Relaxed structures from a DFT study of interstitial F in InGaZnO4 (P2/m)

They can include metastable forms and reference structures, such as a clean host or a free molecule. Learned potentials proposed many of the starting structures, and made any amorphous part.

A periodic cell (FGa24In24O96Zn24, charge +1, net moment 2 μB), relaxed in HSE06:
169
Lattice="-9.4983 3.2922 -8.6329 -2.0037 -9.8765 8.6329 -7.7547 6.5843 8.6329" pbc="T T T"
O -11.454 4.909 -5.453
O -8.608 3.299 -5.289
In -10.502 0.004 -4.304
In -7.629 1.648 -4.284
In -10.512 3.283 -4.292
O -6.644 -0.005 -3.31
O -12.418 3.299 -3.305
O -9.544 -1.64 -3.193
O -9.561 1.651 -3.17
Zn -12.476 6.617 -1.374
Ga -9.546 -1.637 -1.25
Zn -12.46 -0.002 -1.323
Zn -6.695 -0.015 -1.325
Ga -3.788 1.568 -1.257
Zn -12.465 3.31 -1.317
Zn -6.688 3.26 -1.323
Ga -15.301 8.277 -1.255
Ga -9.559 1.644 -1.228
Ga -9.606 4.93 -1.244
O -4.716 -0.039 -1.053
O -10.444 -3.286 -1.045
O -10.471 -0.005 -1.036
O -10.488 3.285 -1.041
O -7.711 -1.652 -0.922
O -7.712 1.627 -0.927
O -13.473 1.655 -0.921
O -13.431 4.991 -0.927
O -9.545 -4.939 0.928
O -3.787 -1.659 0.932
O -9.537 -1.647 0.943
O -3.787 1.607 0.94
O -9.542 1.652 0.922
O -9.559 4.938 0.921
O -15.294 8.274 0.926
O -12.544 0.006 1.016
O -1.029 -0.018 1.043
O -12.552 3.317 1.028
O -6.795 3.283 1.036
O -15.254 5.036 1.032
O -12.53 -3.32 1.072
O -6.791 -3.288 1.065
O -6.788 -0.009 1.051
O -12.537 6.622 1.064
Ga -13.418 -1.656 1.198
Ga -7.702 1.631 1.248
Ga -13.463 1.663 1.191
Ga -7.71 -4.923 1.255
Zn -10.55 -3.293 1.324
Zn -4.816 -3.288 1.329
Ga -1.949 -1.655 1.26
Ga -7.699 -1.647 1.252
Zn -10.558 0.002 1.302
Zn -4.815 -0.028 1.349
Zn -10.577 3.284 1.325
Ga -13.433 4.975 1.268
Zn -16.31 6.637 1.346
Zn -10.564 -6.568 1.36
O -13.454 -1.644 3.14
O -13.467 1.665 3.14
O -7.713 -4.925 3.207
O -1.961 -1.653 3.207
O -7.699 -1.646 3.219
O -7.704 1.632 3.195
O -13.413 4.944 3.212
O -7.699 4.954 3.176
O -13.467 8.222 3.199
O -10.585 -3.296 3.315
O -4.866 -3.291 3.322
O -10.59 0.001 3.294
O -4.875 -0.028 3.338
O -16.353 3.307 3.285
O -10.601 3.283 3.311
O -4.846 3.302 3.265
O -16.366 6.612 3.334
O -10.59 6.587 3.3
In -12.518 -3.31 4.228
In -12.519 0.023 4.214
In -6.759 -6.608 4.252
In -9.637 -4.945 4.348
In -3.854 -4.949 4.251
In -6.767 -3.293 4.325
In -15.379 -1.639 4.272
In -9.615 -1.646 4.299
In -9.627 1.643 4.324
In -3.878 1.646 4.281
In -15.38 1.664 4.289
In -12.499 3.293 4.316
In -6.75 3.303 4.275
In -9.625 4.934 4.314
In -15.368 4.951 4.284
In -12.495 6.58 4.325
In -3.887 -1.657 4.351
In -6.759 0.001 4.363
O -8.63 -6.586 5.332
O -2.898 -6.59 5.298
O -14.398 -3.276 5.276
O -2.911 -3.32 5.325
O -14.395 0.006 5.274
O -14.403 3.295 5.303
O -8.639 3.292 5.311
O -5.789 -8.237 5.43
O -5.783 -4.99 5.38
O -8.677 -3.315 5.375
O -11.599 -1.639 5.351
O -8.677 -0.001 5.358
O -11.574 1.619 5.432
O -17.285 1.659 5.441
O -5.781 1.696 5.398
O -11.537 4.93 5.44
O -11.586 -4.913 5.451
O -5.814 -1.681 5.505
Ga -5.679 -5.164 7.239
Ga -11.781 -1.634 7.189
Zn -2.889 -6.645 7.282
Zn -14.502 0.036 7.253
Ga -5.739 1.786 7.331
Zn -14.446 3.304 7.288
Zn -8.686 3.303 7.301
Zn -8.689 6.563 7.312
Zn -8.878 -3.34 7.365
F -7.778 -1.762 7.377
Ga -5.846 -1.54 7.446
Zn -8.616 0.079 7.359
Ga -11.568 1.639 7.373
Ga -17.297 1.659 7.39
Ga -11.549 4.913 7.386
O -6.693 -6.671 7.606
O -12.531 -3.282 7.615
O -18.217 0.028 7.556
O -12.543 0.007 7.622
O -6.591 0.223 7.636
O -12.474 3.28 7.579
O -6.708 3.358 7.582
O -3.956 -8.249 7.704
O -9.766 -4.999 7.706
O -3.901 -5.018 7.714
O -15.466 -1.616 7.691
O -15.462 1.668 7.709
O -9.727 1.66 7.696
O -9.713 4.932 7.702
O -6.482 -3.612 7.794
O -10.11 -1.653 7.912
O -5.83 -1.623 9.509
O -5.791 -4.928 9.607
O -8.796 -3.303 9.613
O -8.768 0.004 9.62
O -11.543 1.652 9.554
O -11.502 -1.643 9.707
O -14.563 0.015 9.712
O -8.785 3.294 9.671
Ga -3.949 -8.256 9.866
Zn -6.818 -6.617 9.916
Ga -9.72 -4.955 9.879
Zn -12.588 -3.322 9.949
Ga -15.466 -1.629 9.886
Ga -9.628 -1.637 9.95
Zn -12.594 0.043 9.915
Zn -6.771 0.092 9.919
Ga -9.696 1.653 9.858
Zn -6.824 -3.277 9.967
O -9.657 -1.647 11.845
O -9.69 1.637 11.803
O -6.868 -3.273 11.927
O -12.593 -0.026 11.903
In -11.623 -1.654 12.947
In -8.744 -3.291 12.987
In -8.732 0.013 12.961
O -10.654 -3.296 13.951
O -7.79 -4.933 14.054

A periodic cell (FGa24In24O96Zn24, net moment 1 μB), relaxed in HSE06:
169
Lattice="-9.4983 3.2922 -8.6329 -2.0037 -9.8765 8.6329 -7.7547 6.5843 8.6329" pbc="T T T"
O -11.462 4.937 -5.423
O -8.614 3.319 -5.298
In -10.478 0.01 -4.313
In -7.618 1.655 -4.346
In -10.508 3.297 -4.298
O -6.654 -0.004 -3.336
O -12.408 3.281 -3.298
O -9.528 -1.642 -3.204
O -9.546 1.652 -3.191
Ga -9.544 -1.634 -1.258
Zn -12.404 -0.043 -1.345
Zn -6.696 0.008 -1.35
Zn -12.471 3.299 -1.309
Zn -6.693 3.276 -1.324
Zn -12.481 6.581 -1.305
Ga -15.239 8.341 -1.287
Ga -3.798 1.628 -1.247
Ga -9.55 1.655 -1.246
Ga -9.563 4.941 -1.228
O -10.462 -3.268 -1.065
O -10.446 0.002 -1.05
O -4.724 -0.006 -1.056
O -10.473 3.291 -1.037
O -7.714 -1.625 -0.927
O -13.397 1.587 -0.915
O -7.712 1.64 -0.928
O -13.513 4.937 -0.923
O -9.539 -4.902 0.934
O -9.539 -1.647 0.938
O -3.794 -1.642 0.919
O -9.538 1.646 0.932
O -3.789 1.629 0.931
O -15.341 4.942 0.907
O -9.545 4.944 0.925
O -12.531 -3.311 1.049
O -1.036 0.006 1.047
O -12.549 3.291 1.031
O -6.79 3.281 1.05
O -12.555 6.602 1.021
O -15.255 8.323 1.029
O -6.805 -3.281 1.068
O -12.513 -0.039 1.072
O -6.792 0.002 1.06
Ga -13.444 -1.67 1.237
Ga -1.95 -1.637 1.248
Ga -13.419 1.615 1.227
Ga -13.482 4.946 1.176
Zn -10.561 -6.538 1.347
Ga -7.707 -4.921 1.265
Zn -4.833 -3.261 1.306
Ga -7.704 -1.638 1.264
Zn -10.544 -0.003 1.329
Zn -4.818 -0.001 1.34
Ga -7.701 1.642 1.26
Zn -10.567 3.293 1.305
Zn -16.273 6.654 1.27
Zn -10.562 -3.278 1.35
O -13.459 4.958 3.139
O -7.708 -4.939 3.209
O -13.457 -1.672 3.187
O -7.699 -1.645 3.208
O -1.95 -1.644 3.189
O -13.423 1.644 3.171
O -7.701 1.643 3.214
O -7.7 4.935 3.185
O -13.416 8.237 3.21
O -10.614 -3.289 3.338
O -4.844 -3.306 3.295
O -10.585 0.004 3.318
O -4.861 -0.003 3.328
O -16.355 3.291 3.27
O -10.59 3.287 3.294
O -4.865 3.277 3.328
O -16.354 6.605 3.283
O -10.605 6.585 3.3
In -12.507 -0.017 4.25
In -12.513 3.316 4.227
In -6.743 -6.587 4.327
In -9.631 -4.936 4.344
In -3.864 -4.945 4.298
In -12.516 -3.298 4.345
In -6.748 -3.306 4.305
In -9.633 -1.655 4.331
In -3.869 -1.657 4.302
In -15.38 -1.649 4.301
In -15.373 1.649 4.257
In -9.605 1.648 4.323
In -6.759 3.297 4.344
In -15.38 4.946 4.257
In -9.632 4.946 4.3
In -12.503 6.584 4.312
In -6.755 -0.012 4.353
In -3.895 1.641 4.353
O -8.65 -6.592 5.323
O -2.889 -6.586 5.309
O -14.419 -3.288 5.337
O -8.643 -3.299 5.336
O -2.887 -3.307 5.304
O -14.396 0.017 5.283
O -8.674 -0.039 5.34
O -14.4 3.299 5.27
O -8.679 3.335 5.331
O -5.789 -8.242 5.441
O -5.784 -4.955 5.437
O -5.773 -1.699 5.422
O -17.292 1.655 5.421
O -11.58 1.656 5.374
O -11.573 4.92 5.43
O -11.563 -4.932 5.462
O -11.577 -1.626 5.452
O -5.824 1.645 5.464
Ga -11.786 1.66 7.212
Zn -14.509 3.328 7.25
Zn -2.938 -6.593 7.298
Zn -8.686 -3.331 7.32
Zn -8.578 -0.185 7.343
Zn -14.482 0.029 7.265
F -7.958 1.642 7.268
Zn -8.596 3.465 7.342
Zn -8.687 6.615 7.299
Ga -5.793 -4.987 7.383
Ga -5.719 -1.764 7.36
Ga -11.582 -1.641 7.392
Ga -5.928 1.647 7.419
Ga -17.305 1.686 7.372
Ga -11.577 4.935 7.376
O -6.718 -6.612 7.579
O -6.698 -3.352 7.593
O -12.486 -3.291 7.592
O -6.564 -0.187 7.646
O -12.535 0.006 7.609
O -18.21 0.055 7.583
O -12.556 3.31 7.605
O -3.964 -8.223 7.701
O -9.72 -4.96 7.708
O -3.952 -4.953 7.706
O -9.736 -1.69 7.702
O -15.433 -1.598 7.71
O -15.47 1.673 7.689
O -6.579 3.478 7.657
O -9.737 4.984 7.696
O -10.15 1.68 7.986
O -11.553 -1.641 9.542
O -5.786 -4.988 9.565
O -5.749 -1.734 9.63
O -8.777 -0.013 9.626
O -8.774 3.316 9.645
O -8.793 -3.302 9.666
O -14.541 0.036 9.701
O -11.528 1.657 9.728
Ga -3.955 -8.235 9.897
Ga -9.705 -4.948 9.876
Zn -12.581 -3.291 9.943
Zn -6.806 -3.339 9.946
Ga -9.706 -1.651 9.866
Ga -15.436 -1.613 9.898
Zn -6.773 -0.065 9.894
Zn -12.576 -0.014 9.947
Ga -9.64 1.651 9.929
Zn -6.818 -6.613 9.975
O -9.705 -1.637 11.804
O -9.656 1.646 11.837
O -6.859 -3.303 11.929
O -12.599 -0.005 11.938
In -8.755 -3.282 12.921
In -11.628 -1.646 12.943
In -8.735 -0.002 12.951
O -10.648 -3.285 13.942
O -7.793 -4.898 14.046

A periodic cell (FGa24In24O96Zn24, charge -1), relaxed in HSE06:
169
Lattice="-9.4983 3.2922 -8.6329 -2.0037 -9.8765 8.6329 -7.7547 6.5843 8.6329" pbc="T T T"
O -11.443 4.939 -5.44
O -8.609 3.313 -5.299
In -10.495 0 -4.356
In -7.623 1.646 -4.338
In -10.501 3.29 -4.301
O -6.659 -0.008 -3.329
O -12.392 3.286 -3.304
O -9.543 -1.644 -3.222
O -9.551 1.64 -3.2
Ga -9.544 -1.635 -1.28
Zn -12.415 -0.026 -1.341
Zn -6.698 0.004 -1.342
Ga -9.55 1.649 -1.254
Zn -12.471 3.3 -1.313
Zn -6.697 3.285 -1.315
Zn -12.477 6.579 -1.316
Ga -15.261 8.311 -1.252
Ga -3.799 1.632 -1.241
Ga -9.561 4.938 -1.233
O -10.457 -3.269 -1.053
O -10.447 -0.001 -1.051
O -4.722 -0.004 -1.042
O -10.469 3.289 -1.043
O -7.716 -1.635 -0.934
O -13.419 1.604 -0.922
O -7.714 1.642 -0.94
O -13.502 4.939 -0.911
O -9.536 -4.907 0.937
O -9.539 -1.638 0.949
O -3.796 -1.646 0.927
O -9.535 1.648 0.932
O -3.787 1.634 0.933
O -15.324 4.942 0.946
O -9.545 4.935 0.935
O -12.533 -3.3 1.045
O -6.805 -3.282 1.05
O -1.033 0.004 1.042
O -12.547 3.287 1.032
O -6.794 3.281 1.041
O -12.554 6.596 1.039
O -15.258 8.32 1.027
O -12.516 -0.025 1.056
O -6.798 0.007 1.051
Ga -1.95 -1.645 1.233
Ga -13.479 4.94 1.203
Zn -10.56 -6.541 1.344
Ga -7.702 -4.925 1.263
Zn -10.558 -3.276 1.326
Zn -4.834 -3.275 1.339
Ga -13.441 -1.656 1.25
Ga -7.703 -1.639 1.262
Zn -10.548 0.005 1.342
Zn -4.818 -0.008 1.331
Ga -13.421 1.623 1.258
Ga -7.704 1.644 1.276
Zn -10.57 3.286 1.326
Zn -16.293 6.638 1.261
O -7.702 -4.938 3.208
O -13.449 -1.651 3.194
O -7.685 -1.652 3.198
O -1.952 -1.635 3.184
O -13.422 1.644 3.201
O -7.699 1.647 3.23
O -13.446 4.942 3.166
O -7.684 4.946 3.176
O -13.423 8.236 3.217
O -10.612 -3.3 3.319
O -4.86 -3.285 3.327
O -10.606 0.017 3.322
O -4.859 -0.016 3.312
O -16.353 3.284 3.271
O -10.61 3.277 3.306
O -4.859 3.304 3.309
O -16.353 6.602 3.281
O -10.609 6.594 3.299
In -6.749 -6.586 4.341
In -9.628 -4.94 4.338
In -3.868 -4.939 4.286
In -12.507 -3.292 4.333
In -6.752 -3.294 4.329
In -9.637 -1.664 4.296
In -15.377 -1.647 4.315
In -3.873 -1.646 4.319
In -12.497 0.001 4.32
In -15.374 1.65 4.276
In -3.862 1.644 4.299
In -12.502 3.298 4.305
In -15.379 4.94 4.255
In -9.637 4.959 4.275
In -12.507 6.581 4.315
In -6.751 0.002 4.368
In -9.615 1.649 4.376
In -6.752 3.292 4.36
O -8.654 -6.594 5.329
O -2.886 -6.579 5.308
O -14.401 -3.286 5.327
O -8.651 -3.308 5.332
O -2.886 -3.302 5.305
O -8.692 -0.094 5.299
O -14.406 0.012 5.306
O -14.413 3.301 5.294
O -8.692 3.394 5.289
O -5.791 -4.949 5.446
O -5.788 -1.665 5.45
O -11.57 -1.65 5.449
O -5.688 1.648 5.412
O -17.302 1.663 5.421
O -11.568 4.944 5.437
O -5.796 -8.244 5.453
O -11.56 -4.935 5.456
O -11.566 1.654 5.451
F -7.72 1.649 6.69
Zn -2.937 -6.59 7.292
Zn -8.692 -3.29 7.319
Zn -14.45 0.023 7.294
Zn -8.682 0.008 7.34
Zn -14.467 3.311 7.281
Zn -8.68 3.293 7.333
Zn -8.688 6.58 7.299
Ga -5.793 -4.969 7.391
Ga -5.753 -1.723 7.395
Ga -11.567 -1.645 7.393
Ga -5.897 1.649 7.381
Ga -17.3 1.679 7.365
Ga -11.629 1.654 7.388
Ga -11.561 4.935 7.384
O -6.717 -6.603 7.588
O -12.481 -3.295 7.599
O -6.705 -3.336 7.595
O -18.209 0.048 7.585
O -12.493 -0.004 7.594
O -12.505 3.308 7.59
O -3.959 -8.23 7.703
O -9.719 -4.943 7.708
O -3.951 -4.95 7.702
O -9.725 -1.652 7.707
O -15.438 -1.61 7.711
O -6.609 -0.148 7.717
O -15.466 1.663 7.693
O -6.613 3.447 7.717
O -9.722 4.951 7.704
O -9.861 1.655 7.803
O -5.781 -4.972 9.561
O -5.748 -1.731 9.645
O -11.556 -1.645 9.559
O -8.789 -3.295 9.661
O -14.545 0.024 9.696
O -8.802 -0.001 9.662
O -11.62 1.653 9.661
O -8.801 3.301 9.671
Ga -9.748 1.651 9.829
Ga -3.948 -8.233 9.876
Ga -9.702 -4.94 9.876
Zn -12.579 -3.291 9.938
Ga -15.439 -1.622 9.902
Ga -9.706 -1.643 9.856
Zn -6.792 -0.049 9.888
Zn -6.818 -6.6 9.965
Zn -6.81 -3.331 9.961
Zn -12.579 -0.007 9.975
O -9.708 -1.649 11.806
O -9.703 1.647 11.8
O -6.86 -3.303 11.945
O -12.614 -0.015 11.964
In -8.756 -3.287 12.937
In -8.75 0.005 12.905
In -11.627 -1.643 12.951
O -10.652 -3.276 13.945
O -7.799 -4.916 14.071

A periodic cell (FGa24In24O96Zn24, charge +1, net moment 2 μB), relaxed in DD-r2SCAN (24.7% exact exchange):
169
Lattice="-9.4467 3.2725 -8.5453 -1.9887 -9.8174 8.5453 -7.7065 6.545 8.5453" pbc="T T T"
O -11.393 4.878 -5.395
O -8.565 3.282 -5.232
In -10.446 0.004 -4.256
In -7.59 1.64 -4.235
In -10.456 3.265 -4.242
O -6.611 -0.004 -3.267
O -12.35 3.28 -3.263
O -9.493 -1.631 -3.155
O -9.511 1.643 -3.13
Zn -12.39 0.003 -1.299
Zn -6.658 -0.01 -1.297
Zn -12.394 3.292 -1.291
Zn -6.651 3.252 -1.294
Zn -12.4 6.579 -1.338
Ga -9.496 -1.625 -1.229
Ga -9.508 1.638 -1.205
Ga -3.772 1.557 -1.231
Ga -9.555 4.902 -1.218
Ga -15.218 8.229 -1.226
O -10.382 -3.265 -1.024
O -10.413 -0.002 -1.018
O -4.693 -0.041 -1.034
O -10.43 3.268 -1.021
O -7.672 -1.638 -0.908
O -7.671 1.625 -0.915
O -13.399 1.651 -0.908
O -13.356 4.961 -0.908
O -9.493 -4.907 0.926
O -9.483 -1.634 0.941
O -3.767 -1.646 0.928
O -9.486 1.643 0.918
O -3.766 1.599 0.933
O -9.5 4.903 0.922
O -15.209 8.227 0.924
O -12.478 0.005 1.012
O -6.75 -0.005 1.039
O -1.026 -0.018 1.031
O -12.482 3.295 1.025
O -6.751 3.266 1.026
O -15.167 5.007 1.028
O -12.462 -3.301 1.067
O -6.755 -3.266 1.053
O -12.476 6.581 1.056
Ga -7.671 -4.888 1.246
Ga -13.348 -1.649 1.19
Ga -7.654 -1.633 1.237
Ga -1.939 -1.644 1.245
Ga -7.655 1.626 1.235
Ga -13.389 1.65 1.18
Zn -10.51 -6.525 1.344
Zn -10.495 -3.27 1.302
Zn -4.793 -3.263 1.314
Zn -10.503 0.005 1.281
Zn -4.792 -0.024 1.332
Zn -10.52 3.259 1.312
Ga -13.358 4.941 1.256
Zn -16.222 6.599 1.328
O -13.381 -1.633 3.115
O -13.392 1.657 3.113
O -7.653 4.926 3.146
O -7.668 -4.893 3.179
O -7.649 -1.635 3.185
O -1.95 -1.641 3.174
O -7.658 1.625 3.165
O -4.814 3.285 3.24
O -13.335 4.914 3.183
O -13.389 8.174 3.171
O -10.524 -3.277 3.279
O -4.839 -3.274 3.291
O -10.53 0.006 3.258
O -4.847 -0.023 3.304
O -16.255 3.284 3.251
O -10.542 3.262 3.283
O -10.531 6.546 3.27
O -16.273 6.574 3.3
In -6.72 -6.567 4.226
In -3.834 -4.92 4.22
In -12.446 -3.29 4.183
In -9.557 -1.634 4.245
In -12.447 0.023 4.171
In -3.856 1.637 4.246
In -6.709 3.284 4.238
In -15.281 4.921 4.244
In -9.582 -4.913 4.309
In -6.727 -3.274 4.292
In -15.287 -1.631 4.25
In -3.865 -1.645 4.307
In -6.72 0.004 4.325
In -9.572 1.633 4.289
In -15.29 1.654 4.256
In -12.428 3.272 4.281
In -9.569 4.903 4.278
In -12.425 6.541 4.29
O -2.876 -6.554 5.249
O -14.307 -3.259 5.24
O -14.305 0.007 5.239
O -8.584 -6.544 5.287
O -5.747 -4.964 5.343
O -8.63 -3.288 5.326
O -2.894 -3.296 5.277
O -11.527 -1.629 5.298
O -8.628 -0.004 5.31
O -14.321 3.277 5.26
O -8.588 3.272 5.268
O -5.755 -8.19 5.385
O -11.522 -4.877 5.406
O -5.781 -1.664 5.449
O -17.187 1.649 5.392
O -11.51 1.605 5.389
O -5.747 1.688 5.355
O -11.471 4.899 5.395
Ga -11.698 -1.62 7.117
Zn -2.863 -6.612 7.218
Ga -5.63 -5.147 7.2
Zn -14.414 0.036 7.202
Zn -14.362 3.287 7.231
Zn -8.634 3.277 7.243
Zn -8.893 -3.269 7.288
F -7.726 -1.752 7.315
Zn -8.588 0.05 7.298
Ga -11.502 1.628 7.313
Ga -17.197 1.65 7.324
Ga -5.708 1.777 7.273
Ga -11.484 4.882 7.324
Zn -8.637 6.522 7.253
Ga -5.812 -1.52 7.371
O -6.658 -6.635 7.529
O -18.112 0.03 7.49
O -12.401 3.258 7.513
O -6.67 3.34 7.519
O -3.934 -8.199 7.628
O -9.71 -4.958 7.63
O -3.857 -4.989 7.63
O -6.4 -3.546 7.649
O -12.448 -3.252 7.568
O -15.378 -1.607 7.621
O -12.465 0 7.573
O -6.555 0.223 7.569
O -9.673 1.645 7.623
O -15.374 1.66 7.635
O -9.658 4.9 7.628
O -10.058 -1.633 7.867
O -5.797 -1.628 9.419
O -5.746 -4.904 9.464
O -8.726 -3.29 9.514
O -8.71 0.009 9.532
O -11.472 1.647 9.467
O -14.489 0.02 9.614
O -8.735 3.275 9.575
O -11.458 -1.632 9.7
Ga -3.924 -8.206 9.765
Zn -6.768 -6.567 9.819
Ga -9.653 -4.925 9.776
Zn -12.534 -3.329 9.85
Ga -15.378 -1.618 9.789
Ga -9.553 -1.63 9.826
Zn -12.543 0.071 9.819
Zn -6.728 0.087 9.811
Ga -9.635 1.643 9.759
Zn -6.771 -3.279 9.874
O -9.597 -1.642 11.714
O -9.632 1.629 11.686
O -6.819 -3.261 11.816
O -12.519 -0.028 11.787
In -11.551 -1.646 12.824
In -8.678 0.011 12.824
In -8.69 -3.272 12.857
O -10.588 -3.277 13.819
O -7.743 -4.904 13.925

A periodic cell (FGa24In24O96Zn24, net moment 1 μB), relaxed in DD-r2SCAN (24.7% exact exchange):
169
Lattice="-9.4467 3.2725 -8.5453 -1.9887 -9.8174 8.5453 -7.7065 6.545 8.5453" pbc="T T T"
O -11.4 4.908 -5.369
O -8.569 3.301 -5.245
In -10.421 0.012 -4.262
In -7.577 1.647 -4.301
In -10.451 3.278 -4.252
O -6.622 -0.002 -3.294
O -12.339 3.261 -3.259
O -9.476 -1.63 -3.163
O -9.494 1.645 -3.152
Zn -12.332 -0.043 -1.316
Zn -6.66 0.011 -1.323
Zn -12.402 3.281 -1.286
Zn -6.657 3.259 -1.299
Zn -12.411 6.54 -1.281
Ga -15.152 8.296 -1.259
Ga -9.493 -1.622 -1.233
Ga -9.499 1.648 -1.223
Ga -3.782 1.619 -1.223
Ga -9.513 4.913 -1.207
O -10.403 -3.246 -1.046
O -10.387 0.005 -1.031
O -4.7 -0.005 -1.037
O -10.417 3.274 -1.019
O -7.672 -1.613 -0.912
O -13.322 1.579 -0.901
O -7.672 1.632 -0.914
O -13.441 4.907 -0.911
O -9.483 -4.87 0.927
O -9.483 -1.635 0.933
O -3.773 -1.633 0.915
O -9.484 1.64 0.928
O -3.769 1.619 0.926
O -15.255 4.912 0.906
O -9.491 4.916 0.923
O -12.46 -3.29 1.037
O -6.755 0.005 1.049
O -1.032 0.005 1.036
O -12.48 3.274 1.024
O -6.754 3.264 1.04
O -12.485 6.561 1.014
O -15.165 8.277 1.021
O -6.764 -3.26 1.057
O -12.442 -0.038 1.061
Ga -7.66 -4.89 1.248
Ga -13.367 -1.659 1.224
Ga -7.657 -1.626 1.249
Ga -1.94 -1.628 1.231
Ga -13.34 1.607 1.214
Ga -7.657 1.635 1.247
Ga -13.407 4.917 1.166
Zn -10.503 -6.496 1.327
Zn -10.504 -3.256 1.331
Zn -4.802 -3.251 1.289
Zn -10.484 0 1.312
Zn -4.795 -0.003 1.322
Zn -10.511 3.276 1.289
Zn -16.181 6.617 1.254
O -13.346 1.635 3.141
O -13.383 4.93 3.111
O -7.665 -4.909 3.176
O -13.38 -1.661 3.156
O -7.655 -1.633 3.177
O -1.938 -1.636 3.156
O -7.657 1.635 3.184
O -16.264 3.271 3.237
O -7.656 4.906 3.157
O -16.263 6.567 3.249
O -13.338 8.188 3.178
O -10.554 -3.268 3.303
O -4.815 -3.289 3.261
O -10.524 0.004 3.285
O -4.835 -0.003 3.295
O -10.529 3.269 3.263
O -4.839 3.258 3.295
O -10.545 6.546 3.269
In -12.435 -0.016 4.211
In -15.284 1.639 4.216
In -12.441 3.296 4.19
In -15.293 4.918 4.217
In -6.705 -6.546 4.286
In -9.576 -4.906 4.303
In -3.843 -4.915 4.264
In -12.444 -3.278 4.303
In -6.709 -3.286 4.263
In -15.292 -1.638 4.261
In -9.577 -1.644 4.291
In -3.847 -1.647 4.26
In -6.717 -0.011 4.316
In -9.552 1.639 4.285
In -3.873 1.631 4.312
In -6.721 3.279 4.308
In -9.577 4.917 4.263
In -12.432 6.546 4.274
O -14.313 0.017 5.238
O -14.318 3.279 5.225
O -8.6 -6.551 5.276
O -2.873 -6.546 5.266
O -14.336 -3.268 5.289
O -8.592 -3.277 5.288
O -2.871 -3.285 5.26
O -8.625 -0.035 5.297
O -11.517 1.647 5.328
O -8.629 3.314 5.288
O -5.757 -8.191 5.394
O -11.497 -4.902 5.412
O -5.753 -4.924 5.39
O -5.739 -1.69 5.373
O -11.511 -1.617 5.402
O -17.191 1.645 5.376
O -5.792 1.635 5.416
O -11.507 4.892 5.382
Zn -2.919 -6.554 7.24
Zn -14.394 0.03 7.204
Ga -11.724 1.65 7.156
F -7.899 1.633 7.21
Zn -14.423 3.31 7.19
Zn -8.634 6.575 7.239
Ga -5.762 -4.957 7.32
Zn -8.634 -3.309 7.257
Ga -5.685 -1.756 7.296
Ga -11.516 -1.632 7.326
Zn -8.526 -0.181 7.281
Ga -17.205 1.678 7.311
Zn -8.539 3.444 7.28
Ga -11.51 4.907 7.312
Ga -5.895 1.637 7.353
O -6.681 -6.572 7.511
O -12.414 -3.271 7.522
O -6.66 -3.332 7.525
O -12.459 0.003 7.536
O -18.104 0.057 7.517
O -12.48 3.292 7.534
O -3.943 -8.174 7.628
O -9.665 -4.928 7.632
O -3.932 -4.922 7.631
O -9.681 -1.68 7.626
O -15.34 -1.588 7.638
O -6.522 -0.188 7.575
O -15.378 1.663 7.617
O -6.535 3.46 7.587
O -9.681 4.954 7.622
O -10.067 1.666 7.871
O -5.75 -4.959 9.473
O -5.712 -1.726 9.538
O -11.484 -1.63 9.453
O -8.727 -0.01 9.526
O -8.725 3.292 9.542
O -8.742 -3.28 9.571
O -14.451 0.038 9.603
O -11.449 1.646 9.594
Ga -3.93 -8.185 9.793
Ga -9.647 -4.917 9.776
Zn -12.509 -3.27 9.84
Zn -6.769 -3.32 9.841
Ga -15.34 -1.602 9.794
Ga -9.648 -1.64 9.765
Zn -6.734 -0.067 9.791
Zn -12.497 -0.005 9.843
Ga -9.583 1.641 9.832
Zn -6.781 -6.573 9.87
O -9.646 -1.625 11.687
O -9.6 1.637 11.721
O -6.818 -3.283 11.809
O -12.522 -0.002 11.818
In -8.702 -3.262 12.796
In -11.558 -1.635 12.816
In -8.682 -0.002 12.828
O -10.583 -3.264 13.811
O -7.744 -4.866 13.913
